Relaxed structures: Fm-3m NaCl(110) on C2/m Ga2O3(100)

3 cells of NaCl(110) on 4 of Ga2O3(100), with [001] along [001]; the film is strained by +4.6% and +3.2% in the plane and −2.5% along its normal. The learned potential PET-MAD placed the film on the substrate, for up to three pairs of terminations. DFT then relaxed up to 6 Å on each side of the interface, with the rest of the substrate held and the rest of the film rigid, and the same atoms of each slab alone.

The interface (30 Cl, 64 Ga, 30 Na and 96 O atoms), relaxed in r2SCAN+rVV10:
220
Lattice="0 5.807 0 -12.1587 0 0 0 0 56" pbc="T T F"
O -10.641 1.219 7.316
O -7.601 1.219 7.316
O -4.562 1.219 7.316
O -1.522 1.219 7.316
O -10.639 4.522 7.334
O -7.599 4.522 7.334
O -4.56 4.522 7.334
O -1.52 4.522 7.334
Ga -9.121 5.777 7.593
Ga -6.081 5.777 7.593
Ga -3.042 5.777 7.593
Ga -0.002 5.777 7.593
Ga -10.639 2.866 8.194
Ga -7.6 2.866 8.194
Ga -4.56 2.866 8.194
Ga -1.52 2.866 8.194
O -9.12 2.854 9.255
O -6.08 2.854 9.255
O -3.04 2.854 9.255
O 0 2.854 9.255
O -9.119 5.8 9.484
O -6.079 5.8 9.484
O -3.04 5.8 9.484
O 0 5.8 9.484
Ga -10.639 5.769 10.498
Ga -7.599 5.769 10.498
Ga -4.559 5.769 10.498
Ga -1.52 5.769 10.498
Ga -9.121 2.958 11.204
Ga -6.081 2.958 11.204
Ga -3.042 2.958 11.204
Ga -0.002 2.958 11.204
O -10.641 4.153 11.339
O -7.601 4.153 11.339
O -4.561 4.153 11.339
O -1.522 4.153 11.339
O -10.64 1.573 11.409
O -7.6 1.573 11.409
O -4.561 1.573 11.409
O -1.521 1.573 11.409
O -9.119 2.749 13.228
O -6.079 2.749 13.228
O -3.04 2.749 13.228
O 0 2.749 13.228
O -9.119 0.141 13.316
O -6.079 0.141 13.316
O -3.04 0.141 13.316
O 0 0.141 13.316
Ga -10.639 1.353 13.396
Ga -7.599 1.353 13.396
Ga -4.559 1.353 13.396
Ga -1.52 1.353 13.396
Ga -9.119 4.341 14.203
Ga -6.079 4.341 14.203
Ga -3.04 4.341 14.203
Ga 0 4.341 14.203
O -10.639 4.299 15.242
O -7.599 4.299 15.242
O -4.559 4.299 15.242
O -1.52 4.299 15.242
O -10.639 1.485 15.326
O -7.599 1.485 15.326
O -4.559 1.485 15.326
O -1.52 1.485 15.326
Ga -9.119 1.442 16.365
Ga -6.079 1.442 16.365
Ga -3.04 1.442 16.365
Ga 0 1.442 16.365
Ga -10.639 4.431 17.172
Ga -7.599 4.431 17.172
Ga -4.559 4.431 17.172
Ga -1.52 4.431 17.172
O -9.119 3.035 17.34
O -6.079 3.035 17.34
O -3.04 3.035 17.34
O 0 3.035 17.34
O -9.119 5.643 17.252
O -6.079 5.643 17.252
O -3.04 5.643 17.252
O 0 5.643 17.252
O -10.639 4.206 19.169
O -7.599 4.206 19.169
O -4.559 4.206 19.169
O -1.52 4.206 19.169
O -10.639 1.599 19.257
O -7.599 1.599 19.257
O -4.559 1.599 19.257
O -1.52 1.599 19.257
Ga -9.119 2.811 19.337
Ga -6.079 2.811 19.337
Ga -3.04 2.811 19.337
Ga 0 2.811 19.337
Ga -10.639 5.799 20.145
Ga -7.599 5.799 20.145
Ga -4.559 5.799 20.145
Ga -1.52 5.799 20.145
O -9.119 5.756 21.183
O -6.079 5.756 21.183
O -3.04 5.756 21.183
O 0 5.756 21.183
O -9.119 2.943 21.267
O -6.079 2.943 21.267
O -3.04 2.943 21.267
O 0 2.943 21.267
Ga -10.639 2.9 22.306
Ga -7.599 2.9 22.306
Ga -4.559 2.9 22.306
Ga -1.52 2.9 22.306
Ga -9.119 0.081 23.114
Ga -6.079 0.081 23.114
Ga -3.04 0.081 23.114
Ga 0 0.081 23.114
O -10.639 1.293 23.194
O -7.599 1.293 23.194
O -4.559 1.293 23.194
O -1.52 1.293 23.194
O -10.639 4.492 23.282
O -7.599 4.492 23.282
O -4.559 4.492 23.282
O -1.52 4.492 23.282
O -9.104 5.66 25.093
O -6.07 5.672 25.121
O -3.048 5.672 25.121
O -0.014 5.659 25.093
O -9.102 3.059 25.166
O -6.067 3.051 25.212
O -3.05 3.051 25.211
O -0.015 3.059 25.166
Ga -10.638 4.25 25.242
Ga -7.583 4.264 25.27
Ga -4.559 4.269 25.295
Ga -1.535 4.264 25.269
Ga -9.085 1.452 26.038
Ga -0.031 1.452 26.038
Ga -6.066 1.451 26.122
Ga -3.051 1.452 26.122
O -10.638 1.423 27.015
O -7.604 1.424 27.127
O -1.513 1.424 27.126
O -10.637 4.39 27.141
O -4.558 1.424 27.173
O -7.589 4.386 27.196
O -4.558 4.385 27.24
O -1.528 4.387 27.195
Ga -12.143 4.363 28.176
Ga -9.132 4.363 28.178
Ga -6.09 4.371 28.264
Ga -3.026 4.371 28.263
Ga -10.637 1.449 28.893
Ga -7.619 1.461 29.085
Ga -4.558 1.469 29.138
Ga -1.497 1.461 29.084
O -12.111 2.757 29.113
O -9.164 2.757 29.115
O -12.116 0.135 29.172
O -9.159 0.135 29.174
O -6.11 2.762 29.206
O -3.006 2.762 29.207
O -6.104 0.145 29.262
O -3.012 0.145 29.263
Na -8.523 4.488 31.343
Na -0.562 4.485 31.34
Na -4.539 4.509 31.392
Cl -8.281 1.544 31.621
Cl -0.816 1.543 31.622
Cl -4.55 1.556 31.616
Cl -10.623 4.454 33.165
Na -10.627 1.552 33.254
Cl -6.537 4.456 33.339
Cl -2.549 4.456 33.339
Na -6.495 1.556 33.502
Na -2.599 1.558 33.503
Na -8.607 4.457 35.244
Na -0.48 4.457 35.244
Cl -8.628 1.553 35.286
Cl -0.461 1.554 35.286
Na -4.544 4.457 35.297
Cl -4.545 1.553 35.372
Na -10.623 1.553 37.216
Na -6.57 1.553 37.216
Na -2.517 1.553 37.216
Cl -10.623 4.457 37.216
Cl -6.57 4.457 37.216
Cl -2.517 4.457 37.216
Cl -8.597 1.553 39.13
Cl -4.544 1.553 39.13
Cl -0.491 1.553 39.13
Na -8.597 4.457 39.13
Na -4.544 4.457 39.13
Na -0.491 4.457 39.13
Na -10.623 1.553 41.045
Na -6.57 1.553 41.045
Na -2.517 1.553 41.045
Cl -10.623 4.457 41.045
Cl -6.57 4.457 41.045
Cl -2.517 4.457 41.045
Cl -8.597 1.553 42.959
Cl -4.544 1.553 42.959
Cl -0.491 1.553 42.959
Na -8.597 4.457 42.959
Na -4.544 4.457 42.959
Na -0.491 4.457 42.959
Na -10.626 1.554 44.841
Na -6.573 1.554 44.841
Na -2.52 1.554 44.841
Cl -10.624 4.457 44.884
Cl -6.571 4.457 44.884
Cl -2.518 4.457 44.884
Cl -8.597 1.554 46.784
Cl -4.544 1.554 46.784
Cl -0.491 1.554 46.784
Na -8.591 4.462 46.868
Na -4.539 4.462 46.868
Na -0.486 4.462 46.868
Na -10.625 1.56 48.519
Na -6.572 1.56 48.519
Na -2.519 1.56 48.519
Cl -10.619 4.457 48.702
Cl -6.566 4.457 48.702
Cl -2.513 4.457 48.702

The strained slab of Fm-3m NaCl(110) alone (30 Cl and 30 Na atoms), relaxed in r2SCAN+rVV10:
60
Lattice="0 5.807 0 -12.1587 0 0 0 0 30.24" pbc="T T F"
Cl -8.592 1.551 6.503
Cl -4.539 1.552 6.507
Cl -0.483 1.552 6.501
Na -8.598 4.469 6.684
Na -4.544 4.481 6.684
Na -0.487 4.472 6.683
Na -10.617 1.556 8.329
Na -6.563 1.555 8.34
Na -2.512 1.559 8.335
Cl -10.621 4.457 8.427
Cl -6.569 4.458 8.425
Cl -2.514 4.458 8.422
Cl -8.591 1.554 10.332
Cl -4.54 1.554 10.332
Cl -0.49 1.554 10.331
Na -8.595 4.454 10.374
Na -4.541 4.458 10.372
Na -0.488 4.456 10.373
Na -10.62 1.554 12.254
Na -6.567 1.554 12.254
Na -2.514 1.554 12.254
Cl -10.62 4.457 12.254
Cl -6.567 4.457 12.254
Cl -2.514 4.457 12.254
Cl -8.594 1.554 14.168
Cl -4.541 1.554 14.168
Cl -0.488 1.554 14.168
Na -8.594 4.457 14.168
Na -4.541 4.457 14.168
Na -0.488 4.457 14.168
Na -10.62 1.554 16.082
Na -6.567 1.554 16.082
Na -2.514 1.554 16.082
Cl -10.62 4.457 16.082
Cl -6.567 4.457 16.082
Cl -2.514 4.457 16.082
Cl -8.594 1.554 17.997
Cl -4.541 1.554 17.997
Cl -0.488 1.554 17.997
Na -8.594 4.457 17.997
Na -4.541 4.457 17.997
Na -0.488 4.457 17.997
Na -10.623 1.554 19.879
Na -6.57 1.554 19.879
Na -2.517 1.554 19.879
Cl -10.621 4.457 19.922
Cl -6.568 4.457 19.922
Cl -2.515 4.457 19.922
Cl -8.593 1.554 21.822
Cl -4.54 1.554 21.822
Cl -0.488 1.554 21.822
Na -8.588 4.462 21.906
Na -4.535 4.462 21.906
Na -0.482 4.462 21.906
Na -10.622 1.56 23.557
Na -6.569 1.56 23.557
Na -2.516 1.56 23.557
Cl -10.616 4.457 23.739
Cl -6.563 4.457 23.739
Cl -2.51 4.457 23.739
